Relaxed structures from a DFT study of an O vacancy in a stack of amorphous SiO2 between TiN(001) electrodes with 1.7 more O per nm²

They can include metastable forms and reference structures, such as a clean host or a free molecule. Learned potentials proposed many of the starting structures, and made any amorphous part.

A periodic cell (N65O91Si44Ti65), relaxed in r2SCAN:
265
Lattice="10.79 0 0 0 10.79 0 -0.142 -1.2255 29.3194" pbc="T T T"
N 3.235 2.702 0.046
N 4.904 5.175 0.036
N 2.396 6.895 0.03
N 4.008 9.34 0.043
N 1.551 0.22 0.111
Ti 3.632 0.574 0.093
N 5.744 1.038 0.114
Ti 7.828 1.394 0.128
N 9.93 1.87 0.098
Ti 9.582 3.966 0.093
N 0.778 4.357 0.06
N 9.034 6.043 0.148
Ti 4.434 7.322 0.051
N 6.585 7.712 0.109
N 10.688 8.527 0.133
N 8.249 10.186 0.058
Ti 1.197 2.289 0.196
Ti 2.821 4.77 0.159
Ti 8.646 8.13 0.214
Ti 10.289 10.614 0.222
N 3.667 0.628 2.146
N 5.341 3.128 2.118
N 9.459 3.954 2.149
N 2.835 4.791 2.138
Ti 4.943 5.193 2.133
N 6.983 5.608 2.123
N 4.478 7.266 2.136
N 6.14 9.763 2.147
Ti 1.602 0.162 2.204
Ti 5.736 1.05 2.159
N 7.807 1.477 2.159
Ti 9.875 1.907 2.202
N 1.185 2.293 2.166
Ti 3.312 2.702 2.155
Ti 0.722 4.407 2.19
Ti 9.042 5.998 2.195
N 0.338 6.446 2.155
Ti 2.416 6.913 2.166
Ti 6.529 7.665 2.185
N 8.638 8.105 2.193
Ti 10.762 8.492 2.219
N 1.996 8.933 2.155
Ti 4.047 9.345 2.154
Ti 8.2 10.2 2.203
N 10.294 10.594 2.198
Ti 7.384 3.545 2.272
Ti 3.675 0.636 4.23
N 1.593 0.211 4.293
N 5.729 1.044 4.279
Ti 7.801 1.441 4.304
N 9.887 1.882 4.32
Ti 1.19 2.295 4.311
N 3.251 2.707 4.26
Ti 5.298 3.128 4.316
N 7.4 3.549 4.288
Ti 9.489 3.965 4.258
N 0.758 4.379 4.291
Ti 2.833 4.789 4.251
N 4.903 5.203 4.262
Ti 6.961 5.63 4.259
N 9.052 6.028 4.306
Ti 0.344 6.449 4.3
N 2.406 6.87 4.283
Ti 4.481 7.275 4.28
N 6.555 7.695 4.296
Ti 8.636 8.106 4.317
N 10.722 8.505 4.302
N 4.071 9.353 4.286
Ti 6.157 9.757 4.298
N 8.219 10.171 4.306
Ti 10.29 10.578 4.3
Ti 1.993 8.933 4.361
N 10.299 -0.202 6.425
Ti 1.62 0.212 6.403
N 3.67 0.646 6.431
Ti 5.726 1.044 6.397
N 7.81 1.473 6.44
Ti 9.882 1.895 6.372
N 1.168 2.297 6.371
Ti 3.234 2.696 6.351
N 5.33 3.138 6.401
Ti 7.442 3.573 6.398
Ti 0.693 4.381 6.402
N 2.827 4.791 6.403
Ti 4.937 5.227 6.39
N 6.976 5.614 6.447
Ti 9.024 5.979 6.416
Ti 2.425 6.869 6.397
N 4.481 7.285 6.428
Ti 6.543 7.668 6.403
N 8.635 8.089 6.421
Ti 10.718 8.498 6.404
N 2.006 8.932 6.441
Ti 4.088 9.38 6.41
N 6.152 9.763 6.428
Ti 8.207 10.181 6.403
N 9.466 3.938 6.465
N 0.332 6.44 6.451
Ti 10.275 -0.326 8.45
Ti 7.759 1.448 8.442
Ti 1.256 2.314 8.352
N 3.248 2.745 8.385
Ti 5.298 3.145 8.372
N 0.733 4.327 8.437
Ti 2.845 4.777 8.419
Ti 8.625 8.074 8.416
N 1.604 0.218 8.48
N 5.752 1.079 8.54
N 7.394 3.549 8.527
N 4.878 5.208 8.53
N 9.025 6.033 8.547
N 2.438 6.856 8.504
Ti 4.473 7.287 8.471
N 6.55 7.679 8.461
N 10.704 8.492 8.547
Ti 2.009 8.95 8.462
N 4.066 9.413 8.495
N 8.245 10.184 8.498
Ti 0.368 6.445 8.637
Ti 6.173 9.792 8.585
Ti 3.678 0.688 8.709
Ti 9.393 4.085 8.848
Ti 6.903 5.639 8.763
N 9.952 1.82 9.023
O 3.387 1.29 10.547
O 0.571 6.097 10.468
O 6.369 9.61 10.452
O 10.588 -0.193 10.643
Si 10.72 1.506 10.572
O 6.764 5.798 10.631
O 9.312 4.148 10.742
O 2.433 3.973 10.787
O 4.201 8.014 10.854
O 1.802 8.763 10.887
Si 2.296 2.31 11.15
Si 1.473 5.197 11.43
Si 5.456 8.917 11.522
Si 0.663 9.648 11.668
O 8.484 7.475 11.777
Si 2.866 7.823 11.776
O 10.037 2.038 11.956
Si 7.105 6.597 11.964
O 2.518 6.28 12.051
Si 9.885 3.661 12.168
O 6.071 7.743 12.433
O 0.528 4.389 12.459
O 10.662 8.588 12.54
O 4.902 10.065 12.519
O 1.334 -0.093 12.637
O 2.333 2.223 12.799
Si 9.337 7.891 13.089
O 3.029 8.49 13.247
O 7.235 5.673 13.293
O 9.058 3.9 13.541
Si 1.959 0.929 13.705
O 9.677 6.496 13.85
Si 4.041 9.647 13.816
Si 8.566 5.323 14.137
O 8.606 8.922 14.115
O 3.243 0.163 14.346
O 0.864 1.209 14.853
O 4.999 9.02 14.94
O 8.305 5.368 15.734
Si 8.725 9.213 15.719
O 9.983 -0.56 15.992
Si 0.402 0.524 16.259
O 7.223 9.667 16.257
O 9.178 7.823 16.401
Si 5.646 9.167 16.409
Si 9.101 6.274 16.83
O 1.823 0.061 16.931
O 10.538 5.569 17.066
O 4.541 -0.684 17.195
O 10.509 1.628 17.204
O 5.684 7.716 17.154
Si 3.027 -0.558 17.839
O 2.402 8.751 18.106
O 1.885 6.075 18.346
O 8.406 6.306 18.283
Si 0.52 5.199 18.45
O 0.578 3.59 18.634
Si 10.542 2.188 18.712
Si 5.595 7.315 18.728
O 6.066 5.768 18.955
Si 2.527 7.417 18.998
O 3.296 0.339 19.18
O 8.998 2.278 19.242
O 4.09 7.23 19.277
O 6.306 8.584 19.498
O 6.904 0.522 19.738
O 0.554 1.146 19.655
O 10.456 5.693 19.748
Si 8.943 6.249 19.81
O 6.646 3.172 19.959
Si 7.685 1.913 20.146
Si 6.469 4.782 20.189
O 1.832 7.703 20.438
O 8.976 7.714 20.432
Si 6.372 9.917 20.453
O 7.939 5.299 20.658
Si 3.484 0.261 20.801
O 10.15 -0.841 20.913
O 2.469 5.17 20.942
O 4.857 -0.616 21.04
Si 0.514 0.292 21.032
O 2.016 -0.282 21.318
O 5.302 5.029 21.276
Si 9.024 8.927 21.476
Si 2.01 6.621 21.621
O 7.529 9.568 21.557
O 3.693 1.639 21.659
O 8.186 1.693 21.686
Si 3.83 5.172 21.894
O 0.016 1.282 22.211
O 0.706 6.648 22.521
O 3.428 6.665 22.487
Si 9.352 1.651 22.82
O 3.644 3.996 22.95
O 9.508 8.389 22.925
Si 3.688 2.397 23.104
O 9.141 5.821 23.175
O 9.506 3.155 23.385
Si 10.212 7.012 23.42
O 7.097 4.087 23.712
O 5.145 2.156 23.835
O 2.328 2.07 23.942
Si 8.676 4.451 23.889
O 9.032 0.559 24.004
Si 6.123 3.157 24.65
O -0.028 7.202 24.931
O 3.881 0.133 25.111
O 1.783 9.212 25.055
Si 1.44 2.177 25.294
O 9.069 4.717 25.427
Si 9.697 0.216 25.47
O 0.312 1.033 25.457
O 0.677 3.575 25.524
O 5.142 4.158 25.473
O 4.146 8.242 25.528
O 6.295 6.598 25.58
O 7.136 2.417 25.673
Si 3.224 9.536 25.684
Si 0.561 8.424 25.826
O 10.106 9.49 25.888
Si 10.22 4.159 26.399
Si 5.801 5.268 26.429
Si 5.298 7.58 26.427
O 2.496 1.966 26.522
O 8.62 0.622 26.631
Si 3.746 0.927 26.57
Si 7.965 2.09 27.025
O 3.243 -0.557 27.24
O 9.4 2.956 27.215
O 4.647 6.205 27.232
O 1.229 7.97 27.222
O 4.996 1.59 27.256
O 6.888 4.627 27.379
O -0.005 5.227 27.417
O 5.998 8.61 27.389
N 7.38 2.131 28.662
Ti 1.724 7.732 29.054
Ti 5.114 1.858 29.172
Ti 6.84 4.503 29.281
Ti 0.193 5.253 29.277
Ti 6.064 8.542 29.291

A periodic cell (N65O91Si44Ti65), relaxed in r2SCAN:
265
Lattice="10.79 0 0 0 10.79 0 -0.142 -1.2255 29.3194" pbc="T T T"
N 4.903 5.16 0.041
N 2.396 6.884 0.035
N 4.004 9.327 0.048
N 1.551 0.205 0.117
Ti 3.631 0.561 0.097
N 5.742 1.027 0.12
Ti 7.832 1.387 0.136
N 9.931 1.857 0.094
N 3.237 2.691 0.052
Ti 9.579 3.954 0.094
N 0.777 4.345 0.065
Ti 4.428 7.313 0.056
N 6.587 7.7 0.117
N 10.687 8.515 0.142
N 8.249 10.174 0.066
Ti 1.19 2.279 0.202
Ti 2.822 4.756 0.163
N 9.036 6.032 0.151
Ti 8.647 8.115 0.219
Ti 10.29 10.602 0.228
N 3.666 0.615 2.147
N 5.342 3.115 2.123
N 2.835 4.777 2.142
Ti 4.942 5.179 2.137
N 6.983 5.594 2.128
N 4.478 7.253 2.143
Ti 1.599 0.149 2.211
Ti 5.737 1.04 2.165
N 7.807 1.464 2.166
Ti 9.873 1.896 2.197
N 1.184 2.28 2.172
Ti 3.309 2.69 2.161
N 9.459 3.941 2.17
Ti 0.721 4.39 2.196
Ti 9.043 5.982 2.195
N 0.338 6.432 2.162
Ti 2.416 6.899 2.171
Ti 6.528 7.649 2.191
N 8.638 8.091 2.199
Ti 10.764 8.48 2.229
N 1.996 8.919 2.164
Ti 4.044 9.331 2.159
N 6.139 9.75 2.152
Ti 8.202 10.185 2.214
N 10.294 10.581 2.204
Ti 7.386 3.532 2.281
Ti 3.674 0.62 4.229
N 1.591 0.195 4.296
N 5.731 1.03 4.282
Ti 7.807 1.428 4.301
N 9.886 1.865 4.331
Ti 1.179 2.28 4.308
N 3.249 2.693 4.264
Ti 5.301 3.114 4.325
N 7.398 3.534 4.292
Ti 9.491 3.945 4.301
N 0.761 4.365 4.293
Ti 2.833 4.776 4.254
N 4.905 5.188 4.27
Ti 6.961 5.618 4.254
N 9.052 6.016 4.312
Ti 0.344 6.437 4.299
N 2.406 6.855 4.293
Ti 4.48 7.261 4.289
N 6.556 7.68 4.304
Ti 8.634 8.087 4.329
N 10.721 8.493 4.311
N 4.07 9.339 4.291
Ti 6.155 9.74 4.302
N 8.22 10.156 4.314
Ti 10.289 10.572 4.3
Ti 1.995 8.916 4.371
N 10.299 -0.22 6.439
Ti 1.625 0.192 6.4
N 3.67 0.629 6.433
Ti 5.716 1.027 6.395
N 7.806 1.454 6.439
Ti 9.892 1.86 6.437
N 1.176 2.28 6.366
Ti 3.237 2.68 6.353
N 5.326 3.121 6.403
Ti 7.422 3.564 6.401
Ti 0.723 4.378 6.398
N 2.832 4.778 6.408
Ti 4.93 5.21 6.401
Ti 9.029 5.975 6.434
Ti 2.418 6.855 6.411
N 4.479 7.269 6.44
Ti 6.546 7.644 6.418
N 8.633 8.076 6.43
Ti 10.713 8.489 6.416
Ti 4.087 9.366 6.418
N 6.149 9.744 6.434
Ti 8.204 10.158 6.406
N 9.471 3.926 6.473
N 6.977 5.598 6.45
N 0.332 6.428 6.459
N 2.005 8.915 6.45
Ti 7.758 1.433 8.427
Ti 1.246 2.266 8.355
N 3.248 2.732 8.382
Ti 5.308 3.132 8.374
N 0.762 4.314 8.426
Ti 2.825 4.756 8.44
Ti 8.626 8.045 8.432
Ti 10.271 -0.316 8.483
N 1.611 0.204 8.467
N 5.741 1.062 8.538
N 7.388 3.525 8.535
N 4.886 5.191 8.537
N 2.429 6.838 8.529
Ti 4.473 7.267 8.48
N 6.551 7.65 8.48
Ti 1.999 8.941 8.477
N 4.066 9.404 8.493
N 8.241 10.166 8.494
Ti 9.455 4.018 8.6
N 9.03 6.001 8.559
N 10.7 8.478 8.565
Ti 6.161 9.78 8.59
Ti 3.672 0.678 8.729
Ti 0.366 6.431 8.664
Ti 6.923 5.601 8.786
N 9.925 1.791 8.861
O 3.34 1.311 10.537
O 0.48 6.058 10.497
O 6.362 9.6 10.452
O 10.557 -0.011 10.6
Si 10.546 1.805 10.581
O 9.738 3.565 10.688
O 6.819 5.728 10.656
O 2.441 4.047 10.784
O 4.142 8.084 10.845
O 1.738 8.841 10.858
Si 2.259 2.372 11.111
Si 1.461 5.238 11.455
Si 5.427 8.926 11.518
Si 0.604 9.793 11.607
O 8.432 7.519 11.754
Si 2.802 7.918 11.765
O 2.463 6.373 12.035
Si 7.086 6.601 11.964
O 10.222 1.906 12.246
Si 10.05 3.539 12.319
O 6.002 7.705 12.396
O 10.567 8.736 12.46
O 4.926 10.087 12.523
O 1.382 -0.073 12.618
O 0.595 4.438 12.567
O 2.326 2.275 12.762
Si 9.306 7.964 13.046
O 3.003 8.563 13.239
O 7.246 5.708 13.308
O 9.071 3.95 13.526
Si 1.96 0.981 13.672
O 9.695 6.566 13.79
Si 4.032 9.704 13.811
Si 8.602 5.387 14.116
O 8.56 8.945 14.109
O 3.261 0.241 14.325
O 0.881 1.253 14.841
O 4.979 9.059 14.937
O 8.36 5.418 15.712
Si 8.718 9.25 15.707
O 9.976 -0.516 15.952
Si 0.407 0.553 16.233
O 7.217 9.694 16.258
O 9.2 7.87 16.396
Si 5.639 9.195 16.402
Si 9.133 6.321 16.824
O 1.818 0.068 16.915
O 10.569 5.617 17.064
O 5.677 7.739 17.143
O 4.539 -0.66 17.199
O 10.519 1.651 17.192
Si 3.022 -0.536 17.834
O 2.403 8.773 18.12
O 8.424 6.335 18.27
Si 0.538 5.223 18.45
O 1.909 6.09 18.357
O 0.584 3.612 18.623
Si 10.548 2.209 18.7
Si 5.602 7.339 18.717
O 6.076 5.791 18.941
Si 2.54 7.438 19.007
O 3.29 0.371 19.17
O 9.003 2.299 19.228
O 4.104 7.258 19.285
O 6.323 8.605 19.483
O 0.553 1.165 19.648
O 6.913 0.541 19.727
O 10.467 5.713 19.745
Si 8.954 6.269 19.8
O 6.652 3.192 19.948
Si 7.692 1.933 20.134
Si 6.476 4.802 20.175
Si 6.381 -0.854 20.44
O 1.843 7.715 20.449
O 8.984 7.731 20.426
O 7.947 5.317 20.643
Si 3.488 0.28 20.789
O 10.156 -0.825 20.914
O 2.476 5.176 20.946
O 4.862 -0.599 21.019
Si 0.518 0.31 21.024
O 2.021 -0.264 21.308
O 5.309 5.05 21.263
Si 9.029 8.942 21.473
O 7.534 9.586 21.549
Si 2.014 6.626 21.626
O 3.701 1.653 21.654
O 8.194 1.712 21.674
Si 3.841 5.182 21.892
O 0.023 1.3 22.204
O 0.706 6.648 22.521
O 3.433 6.67 22.493
Si 9.356 1.663 22.811
O 3.669 4.004 22.948
O 9.51 8.394 22.92
Si 3.698 2.404 23.1
O 9.135 5.826 23.177
O 9.507 3.163 23.387
Si 10.209 7.015 23.416
O 7.096 4.089 23.718
O 5.15 2.151 23.835
O 2.338 2.082 23.939
Si 8.675 4.455 23.893
O 9.035 0.563 23.989
Si 6.125 3.154 24.653
O -0.032 7.198 24.928
O 3.879 0.124 25.112
O 1.786 9.2 25.054
Si 1.445 2.178 25.289
O 0.318 1.031 25.439
O 9.071 4.718 25.431
Si 9.702 0.216 25.454
O 0.678 3.574 25.526
O 5.141 4.149 25.48
O 4.148 8.234 25.533
O 6.295 6.587 25.587
O 7.137 2.412 25.674
Si 3.225 9.526 25.685
Si 0.558 8.42 25.822
O 10.107 9.49 25.872
Si 10.222 4.156 26.402
Si 5.801 5.257 26.437
Si 5.299 7.57 26.434
O 2.495 1.96 26.521
O 8.628 0.62 26.619
Si 3.742 0.919 26.57
Si 7.969 2.083 27.023
O 3.239 -0.565 27.241
O 9.401 2.952 27.217
O 4.646 6.195 27.24
O 1.217 7.966 27.223
O 4.994 1.58 27.258
O 6.887 4.615 27.387
O -0.002 5.22 27.424
O 5.998 8.6 27.397
N 7.383 2.115 28.66
Ti 1.721 7.721 29.05
Ti 5.114 1.843 29.169
Ti 6.841 4.491 29.29
Ti 0.192 5.236 29.286
Ti 6.068 8.53 29.298
